Relaxed structures from a DFT study of these cases:
- tetrakis(dimethylamido)hafnium adsorbed on a full inhibitor layer of (dimethylamino)trimethylsilane (bound by SiMe3(NMe2) → SiC5H14N* + ½ H2; 1.9 per nm²), less one molecule per cell, on bare Ru(0001)
- the reaction [C5H14NSi]* + Hf(NMe2)4 → NMe2* + [C5H14NSi]Hf(NMe2)3* (Hf(NMe2)4 = tetrakis(dimethylamido)hafnium) at a full inhibitor layer of (dimethylamino)trimethylsilane (bound by SiMe3(NMe2) → SiC5H14N* + ½ H2; 1.9 per nm²) on bare Ru(0001)
- the reaction Hf(NMe2)4 → C8H23HfN4* + H* (by C-H scission; Hf(NMe2)4 = tetrakis(dimethylamido)hafnium) at a full inhibitor layer of (dimethylamino)trimethylsilane (bound by SiMe3(NMe2) → SiC5H14N* + ½ H2; 1.9 per nm²), less one molecule per cell, on bare Ru(0001)
- tetrakis(dimethylamido)hafnium adsorbed on a full inhibitor layer of (dimethylamino)trimethylsilane (bound by SiMe3(NMe2) → SiC5H14N* + ½ H2; 1.9 per nm²) on bare Ru(0001)
- the reaction Hf(NMe2)4 → C8H23HfN4* + H* (by C-H scission; Hf(NMe2)4 = tetrakis(dimethylamido)hafnium) at a full inhibitor layer of (dimethylamino)trimethylsilane (bound by SiMe3(NMe2) → SiC5H14N* + ½ H2; 1.9 per nm²) on bare Ru(0001)

They can include metastable forms and reference structures, such as a clean host or a free molecule. Learned potentials proposed many of the starting structures, and made any amorphous part.

A slab (C10H28N2Ru100Si2), relaxed in r2SCAN+rVV10 with the first 50 atoms held:
142
Lattice="13.485 0 0 -6.7425 11.6784 0 0 0 25" pbc="T T F"
Ru 0 1.557 6
Ru 2.697 1.557 6
Ru 5.394 1.557 6
Ru 8.091 1.557 6
Ru 10.788 1.557 6
Ru -1.349 3.893 6
Ru 1.348 3.893 6
Ru 4.045 3.893 6
Ru 6.742 3.893 6
Ru 9.439 3.893 6
Ru -2.697 6.229 6
Ru 0 6.229 6
Ru 2.697 6.229 6
Ru 5.394 6.229 6
Ru 8.091 6.229 6
Ru -4.046 8.564 6
Ru -1.349 8.564 6
Ru 1.348 8.564 6
Ru 4.045 8.564 6
Ru 6.742 8.564 6
Ru -5.394 10.9 6
Ru -2.697 10.9 6
Ru 0 10.9 6
Ru 2.697 10.9 6
Ru 5.394 10.9 6
Ru 1.348 0.779 8.126
Ru 4.045 0.779 8.126
Ru 6.742 0.779 8.126
Ru 9.439 0.779 8.126
Ru 12.136 0.779 8.126
Ru 0 3.114 8.126
Ru 2.697 3.114 8.126
Ru 5.394 3.114 8.126
Ru 8.091 3.114 8.126
Ru 10.788 3.114 8.126
Ru -1.349 5.45 8.126
Ru 1.348 5.45 8.126
Ru 4.045 5.45 8.126
Ru 6.742 5.45 8.126
Ru 9.439 5.45 8.126
Ru -2.697 7.786 8.126
Ru 0 7.786 8.126
Ru 2.697 7.786 8.126
Ru 5.394 7.786 8.126
Ru 8.091 7.786 8.126
Ru -4.046 10.121 8.126
Ru -1.349 10.121 8.126
Ru 1.348 10.121 8.126
Ru 4.045 10.121 8.126
Ru 6.742 10.121 8.126
Ru 2.7 1.558 10.223
Ru 10.777 1.56 10.248
Ru 6.742 3.896 10.247
Ru -0.003 6.222 10.247
Ru -1.348 8.571 10.25
Ru 4.05 8.562 10.249
Ru -2.693 10.895 10.249
Ru -0.012 10.895 10.22
Ru 2.703 10.896 10.244
Ru 0.005 1.57 10.25
Ru 5.398 1.556 10.262
Ru 8.082 1.555 10.259
Ru -1.342 3.89 10.256
Ru 1.346 3.885 10.263
Ru 4.048 3.894 10.259
Ru 9.436 3.892 10.262
Ru -2.698 6.228 10.25
Ru 2.697 6.227 10.259
Ru 5.395 6.23 10.255
Ru 8.089 6.231 10.254
Ru -4.05 8.564 10.25
Ru 1.35 8.561 10.255
Ru 6.743 8.558 10.265
Ru -5.387 10.907 10.258
Ru 5.389 10.89 10.253
Ru 12.127 0.743 12.299
Ru 1.314 0.751 12.33
Ru 4.012 0.787 12.287
Ru 6.729 0.776 12.339
Ru 9.458 0.796 12.294
Ru 2.731 3.104 12.295
Ru 5.393 3.12 12.303
Ru 8.088 3.116 12.306
Ru 10.747 3.122 12.297
Ru 4.044 5.446 12.305
Ru 6.745 5.445 12.308
Ru -1.372 5.478 12.288
Ru 1.365 5.468 12.297
Ru 9.438 5.453 12.301
Ru 0.006 7.738 12.298
Ru -2.7 7.789 12.303
Ru 2.714 7.774 12.303
Ru 5.387 7.777 12.312
Ru 8.1 7.777 12.308
Ru -4.003 10.099 12.303
Ru 1.364 10.119 12.318
Ru 4.025 10.093 12.298
Ru 6.766 10.111 12.319
Ru -0.011 3.146 12.398
Ru -1.353 10.112 12.391
C -0.069 10.778 13.965
C 0.101 0.263 14.051
H 1.052 10.444 14.122
H 6.717 0.222 14.234
H 12.457 0.468 14.19
H 6.948 10.935 14.512
H 2.941 2.721 14.735
N -0.123 3.128 14.69
H 11.411 2.269 14.82
H -2.03 4.041 14.763
H 1.547 4.437 14.898
H -0.04 5.218 14.972
H 0.506 7.867 14.988
H 3.105 1.037 15.175
Si 0.719 1.604 15.217
C -1.528 3.152 15.163
H -1.243 7.715 15.183
C 0.527 4.329 15.268
C 2.544 1.946 15.402
H -2.995 10.187 15.476
C -0.346 8.176 15.607
Si -0.548 10.026 15.665
H 2.591 10.691 16.04
C -2.255 10.51 16.213
H -1.572 3.193 16.258
H 2.767 2.249 16.431
H 0.54 4.279 16.367
H -2.359 11.586 16.353
H 7.912 1.003 16.512
H 1.996 9.095 16.532
H -0.197 7.778 16.616
C 1.967 10.158 16.779
N 0.6 10.651 16.809
H 12.552 0.841 16.946
C 0.113 1.152 16.934
C 7.3 0.375 17.181
H 6.279 0.758 17.156
H -2.475 10.023 17.167
H 0.71 0.309 17.295
H 0.241 1.967 17.652
H 2.437 10.288 17.761
H 7.68 0.511 18.2

A slab (C18H52HfN6Ru100Si2), relaxed in r2SCAN+rVV10 with the first 50 atoms held:
179
Lattice="13.485 0 0 -6.7425 11.6784 0 0 0 27.5" pbc="T T F"
Ru 0 1.557 6
Ru 2.697 1.557 6
Ru 5.394 1.557 6
Ru 8.091 1.557 6
Ru 10.788 1.557 6
Ru -1.349 3.893 6
Ru 1.348 3.893 6
Ru 4.045 3.893 6
Ru 6.742 3.893 6
Ru 9.439 3.893 6
Ru -2.697 6.229 6
Ru 0 6.229 6
Ru 2.697 6.229 6
Ru 5.394 6.229 6
Ru 8.091 6.229 6
Ru -4.046 8.564 6
Ru -1.349 8.564 6
Ru 1.348 8.564 6
Ru 4.045 8.564 6
Ru 6.742 8.564 6
Ru -5.394 10.9 6
Ru -2.697 10.9 6
Ru 0 10.9 6
Ru 2.697 10.9 6
Ru 5.394 10.9 6
Ru 1.348 0.779 8.126
Ru 4.045 0.779 8.126
Ru 6.742 0.779 8.126
Ru 9.439 0.779 8.126
Ru 12.136 0.779 8.126
Ru 0 3.114 8.126
Ru 2.697 3.114 8.126
Ru 5.394 3.114 8.126
Ru 8.091 3.114 8.126
Ru 10.788 3.114 8.126
Ru -1.349 5.45 8.126
Ru 1.348 5.45 8.126
Ru 4.045 5.45 8.126
Ru 6.742 5.45 8.126
Ru 9.439 5.45 8.126
Ru -2.697 7.786 8.126
Ru 0 7.786 8.126
Ru 2.697 7.786 8.126
Ru 5.394 7.786 8.126
Ru 8.091 7.786 8.126
Ru -4.046 10.121 8.126
Ru -1.349 10.121 8.126
Ru 1.348 10.121 8.126
Ru 4.045 10.121 8.126
Ru 6.742 10.121 8.126
Ru 5.394 1.545 10.226
Ru 2.693 1.562 10.237
Ru 8.088 1.562 10.247
Ru 10.789 1.553 10.238
Ru -1.339 3.893 10.247
Ru 6.735 3.888 10.228
Ru 0.004 6.228 10.24
Ru -4.053 8.563 10.243
Ru -1.343 8.57 10.249
Ru 4.05 8.561 10.24
Ru 0.005 10.892 10.248
Ru 5.395 10.9 10.244
Ru 0.005 1.569 10.254
Ru 1.337 3.89 10.258
Ru 4.054 3.89 10.255
Ru 9.44 3.899 10.251
Ru -2.699 6.226 10.25
Ru 2.697 6.231 10.257
Ru 5.402 6.238 10.258
Ru 8.085 6.241 10.266
Ru 6.739 8.548 10.281
Ru 1.345 8.57 10.257
Ru -5.398 10.909 10.254
Ru -2.687 10.887 10.254
Ru 2.696 10.898 10.256
Ru 4.021 0.772 12.292
Ru 6.775 0.772 12.299
Ru 9.448 0.778 12.286
Ru 12.106 0.762 12.27
Ru 2.682 3.126 12.292
Ru 8.124 3.087 12.281
Ru 10.76 3.12 12.279
Ru 3.999 5.428 12.283
Ru 9.482 5.437 12.276
Ru -1.357 5.473 12.278
Ru 1.361 5.48 12.283
Ru -2.665 7.771 12.273
Ru 0.006 7.768 12.297
Ru 2.659 7.788 12.29
Ru -4.042 10.143 12.269
Ru 1.359 10.146 12.313
Ru 6.747 10.131 12.275
Ru 4.019 10.157 12.286
Ru 1.333 0.777 12.358
Ru -0.039 3.135 12.398
Ru 5.362 3.159 12.389
Ru 6.793 5.394 12.376
Ru 5.315 7.831 12.439
Ru -1.333 10.127 12.384
Ru 8.164 7.795 12.45
H 5.385 1.582 13.304
C 5.406 4.042 14.335
C 1.149 0.623 14.494
H 7.879 3.077 14.456
H 11.037 3.223 14.534
H 4.541 4.699 14.52
N 6.627 4.803 14.487
C -1.549 10.315 14.518
H 2.729 3.713 14.586
N 4.943 8.074 14.604
H -4.302 9.861 14.579
N -0.329 3.213 14.694
H -1.086 5.186 14.74
H -2.799 7.615 14.688
N 8.565 7.832 14.682
H 2.831 7.909 14.743
H 4.011 9.973 14.704
H 5.778 10.016 14.672
H 6.948 0.754 14.829
H 11.754 1.616 14.816
H 9.789 6.109 14.785
Hf 6.688 6.876 14.809
H 0.505 7.681 14.82
H -2.404 9.681 14.775
H -1.883 11.339 14.752
H -6.416 11.629 14.768
H 2.073 0.162 14.87
H 0.673 5.074 14.901
H 3.698 6.379 14.935
C 11.837 2.676 15.072
H 5.348 3.229 15.069
C 7.687 3.993 15.064
H 8.625 4.543 15.131
C -3.706 7.15 15.119
C 4.926 9.458 15.061
H 8.649 0.989 15.226
C -0.268 4.6 15.188
C 3.744 7.445 15.163
C -4.915 9.192 15.202
H 7.569 9.621 15.204
Si 0.964 2.179 15.436
C 2.521 3.185 15.53
C 7.715 0.529 15.579
H 3.364 2.519 15.728
N 1.145 10.777 15.73
C 0.103 8.004 15.79
Si -0.326 9.825 15.816
H -0.804 7.422 15.979
H 11.649 2.807 16.147
H 7.398 3.643 16.063
H -3.616 7.185 16.216
H -4.511 9.23 16.223
H 4.922 9.512 16.161
H 2.485 3.941 16.32
H -0.381 4.64 16.283
H 3.721 7.575 16.255
H 7.427 1.024 16.525
H 3.078 11.037 16.496
H 0.829 7.731 16.562
C 2.148 10.517 16.749
H 2.365 9.451 16.822
H 5.594 4.715 16.883
N 6.482 6.625 16.865
C 0.446 1.816 17.21
H -0.399 1.126 17.269
H 7.146 8.586 17.294
C -1.139 10.142 17.493
C 5.87 5.518 17.568
H -2.066 9.569 17.589
H -1.396 11.198 17.619
H 1.291 1.338 17.716
H 1.838 10.876 17.745
H 0.194 2.712 17.784
C 6.742 7.704 17.797
H 4.952 5.834 18.09
H 6.539 5.099 18.337
H 5.825 8.02 18.322
H -0.491 9.854 18.326
H 7.466 7.411 18.574

A slab (C18H52HfN6Ru100Si2), relaxed in r2SCAN+rVV10 with the first 50 atoms held:
179
Lattice="13.485 0 0 -6.7425 11.6784 0 0 0 27.5" pbc="T T F"
Ru 0 1.557 6
Ru 2.697 1.557 6
Ru 5.394 1.557 6
Ru 8.091 1.557 6
Ru 10.788 1.557 6
Ru -1.349 3.893 6
Ru 1.348 3.893 6
Ru 4.045 3.893 6
Ru 6.742 3.893 6
Ru 9.439 3.893 6
Ru -2.697 6.229 6
Ru 0 6.229 6
Ru 2.697 6.229 6
Ru 5.394 6.229 6
Ru 8.091 6.229 6
Ru -4.046 8.564 6
Ru -1.349 8.564 6
Ru 1.348 8.564 6
Ru 4.045 8.564 6
Ru 6.742 8.564 6
Ru -5.394 10.9 6
Ru -2.697 10.9 6
Ru 0 10.9 6
Ru 2.697 10.9 6
Ru 5.394 10.9 6
Ru 1.348 0.779 8.126
Ru 4.045 0.779 8.126
Ru 6.742 0.779 8.126
Ru 9.439 0.779 8.126
Ru 12.136 0.779 8.126
Ru 0 3.114 8.126
Ru 2.697 3.114 8.126
Ru 5.394 3.114 8.126
Ru 8.091 3.114 8.126
Ru 10.788 3.114 8.126
Ru -1.349 5.45 8.126
Ru 1.348 5.45 8.126
Ru 4.045 5.45 8.126
Ru 6.742 5.45 8.126
Ru 9.439 5.45 8.126
Ru -2.697 7.786 8.126
Ru 0 7.786 8.126
Ru 2.697 7.786 8.126
Ru 5.394 7.786 8.126
Ru 8.091 7.786 8.126
Ru -4.046 10.121 8.126
Ru -1.349 10.121 8.126
Ru 1.348 10.121 8.126
Ru 4.045 10.121 8.126
Ru 6.742 10.121 8.126
Ru 5.398 1.546 10.24
Ru 2.695 1.575 10.221
Ru 10.791 1.56 10.236
Ru -1.349 3.887 10.248
Ru 4.042 3.89 10.239
Ru 6.744 3.895 10.222
Ru 0.006 6.222 10.246
Ru -4.049 8.563 10.235
Ru 4.049 8.56 10.239
Ru -5.405 10.886 10.247
Ru 0.019 10.89 10.218
Ru 2.689 10.893 10.244
Ru 5.394 10.899 10.246
Ru -0.006 1.566 10.253
Ru 8.085 1.557 10.259
Ru 1.338 3.894 10.258
Ru 9.44 3.898 10.253
Ru -2.699 6.229 10.252
Ru 2.696 6.232 10.262
Ru 5.402 6.245 10.259
Ru 8.09 6.247 10.266
Ru 6.742 8.55 10.275
Ru -1.349 8.564 10.255
Ru 1.355 8.571 10.255
Ru -2.702 10.9 10.259
Ru 1.363 0.763 12.301
Ru 3.996 0.786 12.311
Ru 9.467 0.802 12.286
Ru 12.118 0.752 12.278
Ru 2.652 3.085 12.341
Ru 8.123 3.104 12.285
Ru 10.743 3.118 12.281
Ru 5.37 3.189 12.334
Ru 4.019 5.403 12.304
Ru 9.476 5.426 12.278
Ru -1.355 5.467 12.285
Ru 1.356 5.481 12.294
Ru 0.001 7.736 12.295
Ru -2.655 7.776 12.279
Ru 2.662 7.797 12.299
Ru -4.026 10.128 12.278
Ru -1.343 10.113 12.315
Ru 4.003 10.153 12.273
Ru 6.741 10.154 12.275
Ru 6.786 0.748 12.361
Ru -0.057 3.13 12.387
Ru 6.793 5.417 12.362
Ru 5.33 7.863 12.43
Ru 1.347 10.111 12.389
Ru 8.177 7.817 12.465
H 5.446 1.623 13.269
C 0.104 10.737 13.997
C 2.379 1.847 14.103
H -1.03 10.424 14.119
H 6.806 0.199 14.211
H 1.659 0.939 14.186
C 5.21 4.242 14.188
H 4.381 5.014 14.247
H 3.307 1.434 14.55
H 7.577 3.074 14.522
N 6.474 4.898 14.475
N 5.045 8.224 14.603
H -3.773 9.784 14.559
H 6.065 10.085 14.635
H 11.433 2 14.695
N -0.227 3.061 14.718
H -2.789 7.516 14.702
N 8.616 7.969 14.692
H 2.937 8.188 14.741
H 12.874 0.969 14.785
Hf 6.731 6.982 14.793
H 4.306 10.203 14.794
H 9.045 0.556 14.949
H -1.921 4.3 14.874
H -0.38 5.174 14.919
H 2.009 5.31 14.934
H 9.637 6.117 14.857
H 4.929 3.518 14.968
H 3.727 6.627 15.036
H -5.495 9.982 14.952
C -1.052 1.909 15.137
C 7.406 3.99 15.129
C -4.629 9.345 15.12
C 5.187 9.6 15.075
C -3.738 7.165 15.154
C 3.817 7.698 15.196
Si 1.469 2.905 15.337
C -0.893 4.27 15.254
H 8.372 4.466 15.294
H 0.922 7.723 15.287
H -0.779 8.058 15.561
Si 0.475 10.142 15.748
C 2.085 4.606 15.769
C 0.231 8.299 15.906
C 9.262 0.281 15.989
H 10.35 0.339 16.119
H 6.998 3.661 16.095
H 3.132 4.553 16.075
H 12.329 1.87 16.23
H -3.638 7.229 16.248
H -4.347 9.387 16.182
H 5.272 9.622 16.173
H 3.792 7.902 16.275
N 2.063 10.613 16.273
H -0.924 4.25 16.354
H -1.84 10.7 16.511
H 1.518 5.004 16.615
H 8.813 1.042 16.651
H 5.991 0.384 16.775
H 5.277 5.18 16.781
C -0.829 10.972 16.83
H 1.111 0.927 16.853
N 6.639 6.785 16.868
H 0.314 7.963 16.943
C 1.425 1.967 16.97
H 2.436 1.958 17.388
H 7.89 8.387 17.412
C 5.761 5.831 17.513
C 2.469 10.187 17.6
H 0.774 2.438 17.712
H 3.562 10.214 17.688
H 2.147 9.162 17.794
C 7.241 7.639 17.867
H -0.726 10.684 17.881
H 4.964 6.33 18.088
H 6.308 5.188 18.222
H 2.062 10.83 18.399
H 6.482 8.176 18.46
H 7.849 7.062 18.584

A slab (C10H28N2Ru100Si2), relaxed in r2SCAN+rVV10 with the first 50 atoms held:
142
Lattice="13.485 0 0 -6.7425 11.6784 0 0 0 25" pbc="T T F"
Ru 0 1.557 6
Ru 2.697 1.557 6
Ru 5.394 1.557 6
Ru 8.091 1.557 6
Ru 10.788 1.557 6
Ru -1.349 3.893 6
Ru 1.348 3.893 6
Ru 4.045 3.893 6
Ru 6.742 3.893 6
Ru 9.439 3.893 6
Ru -2.697 6.229 6
Ru 0 6.229 6
Ru 2.697 6.229 6
Ru 5.394 6.229 6
Ru 8.091 6.229 6
Ru -4.046 8.564 6
Ru -1.349 8.564 6
Ru 1.348 8.564 6
Ru 4.045 8.564 6
Ru 6.742 8.564 6
Ru -5.394 10.9 6
Ru -2.697 10.9 6
Ru 0 10.9 6
Ru 2.697 10.9 6
Ru 5.394 10.9 6
Ru 1.348 0.779 8.126
Ru 4.045 0.779 8.126
Ru 6.742 0.779 8.126
Ru 9.439 0.779 8.126
Ru 12.136 0.779 8.126
Ru 0 3.114 8.126
Ru 2.697 3.114 8.126
Ru 5.394 3.114 8.126
Ru 8.091 3.114 8.126
Ru 10.788 3.114 8.126
Ru -1.349 5.45 8.126
Ru 1.348 5.45 8.126
Ru 4.045 5.45 8.126
Ru 6.742 5.45 8.126
Ru 9.439 5.45 8.126
Ru -2.697 7.786 8.126
Ru 0 7.786 8.126
Ru 2.697 7.786 8.126
Ru 5.394 7.786 8.126
Ru 8.091 7.786 8.126
Ru -4.046 10.121 8.126
Ru -1.349 10.121 8.126
Ru 1.348 10.121 8.126
Ru 4.045 10.121 8.126
Ru 6.742 10.121 8.126
Ru 2.696 1.567 10.219
Ru 10.79 1.561 10.248
Ru 4.046 3.894 10.246
Ru 6.742 3.897 10.247
Ru 8.089 6.23 10.25
Ru -4.048 8.563 10.249
Ru 1.353 8.571 10.247
Ru 4.046 8.566 10.245
Ru -5.4 10.89 10.249
Ru 0.014 10.89 10.229
Ru 2.692 10.893 10.243
Ru -0.006 1.564 10.264
Ru 5.399 1.559 10.262
Ru 8.088 1.559 10.261
Ru -1.349 3.891 10.257
Ru 1.344 3.895 10.253
Ru 9.438 3.893 10.259
Ru -2.697 6.23 10.262
Ru -0.002 6.225 10.251
Ru 2.697 6.232 10.251
Ru 5.395 6.23 10.255
Ru -1.353 8.567 10.257
Ru 6.739 8.563 10.255
Ru -2.699 10.9 10.258
Ru 5.388 10.897 10.263
Ru 1.354 0.758 12.305
Ru 4.015 0.808 12.313
Ru 6.751 0.783 12.336
Ru 9.47 0.81 12.291
Ru 12.119 0.75 12.292
Ru 2.697 3.098 12.335
Ru 5.426 3.14 12.298
Ru 8.089 3.119 12.308
Ru 10.751 3.118 12.299
Ru 4.049 5.448 12.295
Ru -1.37 5.472 12.3
Ru 1.369 5.483 12.286
Ru 6.738 5.452 12.307
Ru 9.437 5.451 12.299
Ru -0.002 7.745 12.298
Ru -2.703 7.785 12.306
Ru 2.7 7.779 12.293
Ru 5.393 7.78 12.305
Ru 8.089 7.789 12.308
Ru -4.051 10.078 12.296
Ru -1.356 10.113 12.328
Ru 4.036 10.12 12.304
Ru 6.739 10.112 12.301
Ru -0.016 3.144 12.391
Ru 1.344 10.121 12.37
C 2.534 1.721 14.006
C 0.07 10.826 13.975
H 6.737 0.264 14.243
H 1.748 0.876 14.168
H -0.992 10.432 14.216
H 3.459 1.265 14.441
N 0.051 3.167 14.704
H 11.634 2.257 14.829
H 2.473 5.307 14.818
H -0.493 1.118 14.869
H -1.508 4.58 14.911
H 0.117 5.287 14.883
H 0.766 7.648 14.924
H 9.527 0.512 15.127
C -0.838 2.097 15.214
Si 1.78 2.916 15.241
C -0.472 4.444 15.245
H 4.343 11.369 15.183
H 4.491 9.028 15.396
N 2.688 10.098 15.36
H 3.049 8.028 15.502
Si 0.95 10.063 15.481
H 3.713 4.356 15.61
C 2.634 4.539 15.58
H -0.726 8.262 15.64
C 3.335 11.374 15.612
C 0.365 8.308 15.702
C 3.486 8.974 15.828
H -0.874 2.1 16.311
H -0.462 4.439 16.345
H 2.327 4.933 16.554
H 0.668 7.913 16.676
H 3.415 11.605 16.687
H 7.404 0.472 16.822
H 1.36 1.012 16.832
C 1.749 2.03 16.897
H 3.587 8.954 16.925
C 0.398 11.097 16.947
H -0.687 11.042 17.068
H 2.779 1.964 17.261
H 1.175 2.571 17.654
H 0.857 10.746 17.875
